Relaxed point defects in Ca2MnN3 (Cmce)

Each is one defect in a periodic cell, named by the atoms that it adds and removes. Nearby atoms may have rearranged, and its site needn't be the most stable one. Unless it was free, the lattice is the bulk crystal's, which may come from another functional.

One interstitial He atom (Ca32HeMn16N48), relaxed in r2SCAN with the lattice free:
97
Lattice="-10.7991 0 -0.1555 5.3995 10.3632 0.0777 5.2335 0 -11.4825" pbc="T T T"
N -2.793 3.562 -11.154
N 2.613 3.57 -11.076
N -0.085 8.747 -11.1
N 5.362 8.755 -10.984
Ca -0.172 3.747 -10.678
Ca 5.196 3.75 -10.616
Ca 2.494 8.915 -10.635
Ca 7.892 8.903 -10.575
Ca -5.585 0.522 -9.968
N -3.003 0.878 -10.042
N 2.493 0.904 -10.013
N 4.896 6.043 -10.029
N -0.329 6.065 -10.016
Ca -0.346 0.55 -9.908
Ca -2.839 5.677 -9.883
Ca 2.473 5.689 -9.846
Mn -2.879 2.597 -9.729
Mn 2.539 2.58 -9.654
Mn -0.188 7.767 -9.682
Mn 5.211 7.689 -9.619
N -1.471 2.872 -8.716
N -4.174 3.336 -8.728
N 1.225 3.27 -8.651
N 1.225 8.005 -8.651
N -1.512 8.49 -8.7
N 3.922 2.872 -8.586
N 6.625 7.581 -8.573
N 3.962 8.49 -8.601
He 6.625 9.865 -8.573
Mn -5.469 2.597 -7.728
Mn -2.76 7.689 -7.682
Mn -0.089 2.58 -7.648
Mn 2.639 7.767 -7.62
Ca -2.763 0.522 -7.489
Ca -0.023 5.689 -7.455
Ca 2.797 0.55 -7.394
N -5.345 0.878 -7.415
Ca 5.29 5.677 -7.418
N -0.042 0.904 -7.289
N -2.446 6.043 -7.273
N 2.78 6.065 -7.286
Ca -2.746 3.75 -6.685
Ca -0.043 8.915 -6.666
Ca 2.623 3.747 -6.623
Ca 5.357 8.903 -6.571
N -5.556 3.562 -6.303
N -2.912 8.755 -6.317
N -0.162 3.57 -6.225
N 2.536 8.747 -6.202
N -2.734 1.631 -5.352
N 2.709 1.63 -5.289
N 0.029 6.82 -5.309
N 5.391 6.802 -5.247
Ca -5.507 1.45 -4.971
Ca -0.138 1.453 -4.896
Ca -2.82 6.632 -4.917
Ca 2.579 6.636 -4.859
N -2.988 4.311 -4.259
N 2.424 4.313 -4.2
Ca -5.521 4.681 -4.168
N -0.289 9.497 -4.246
N 5.101 9.489 -4.171
Ca -0.114 4.681 -4.094
Ca -2.819 9.863 -4.138
Ca 2.583 9.859 -4.044
Mn -2.809 2.616 -3.934
Mn 2.603 2.618 -3.871
Mn -0.099 7.802 -3.903
Mn 5.291 7.795 -3.833
N -6.791 2.407 -2.987
N -4.092 7.615 -2.959
N -4.092 1.861 -2.932
N 1.31 1.861 -2.887
N -1.391 2.394 -2.909
N -1.391 7.042 -2.909
N 1.309 7.615 -2.86
N 4.008 7.038 -2.832
Mn -5.385 2.618 -1.948
Mn 0.026 2.616 -1.885
Mn -2.683 7.802 -1.916
Mn 2.725 7.795 -1.831
Ca -2.669 4.681 -1.725
Ca 2.738 4.681 -1.651
Ca 0.036 9.863 -1.681
N -5.207 4.313 -1.619
N 0.206 4.311 -1.56
N -2.493 9.497 -1.573
Ca 5.434 9.859 -1.619
N 2.915 9.489 -1.493
Ca -8.075 1.45 -1.003
Ca -5.362 6.636 -0.96
Ca -2.645 1.453 -0.923
Ca 0.037 6.632 -0.902
N -5.492 1.63 -0.53
N -0.049 1.631 -0.467
N -2.812 6.82 -0.51
N 2.625 6.802 -0.417
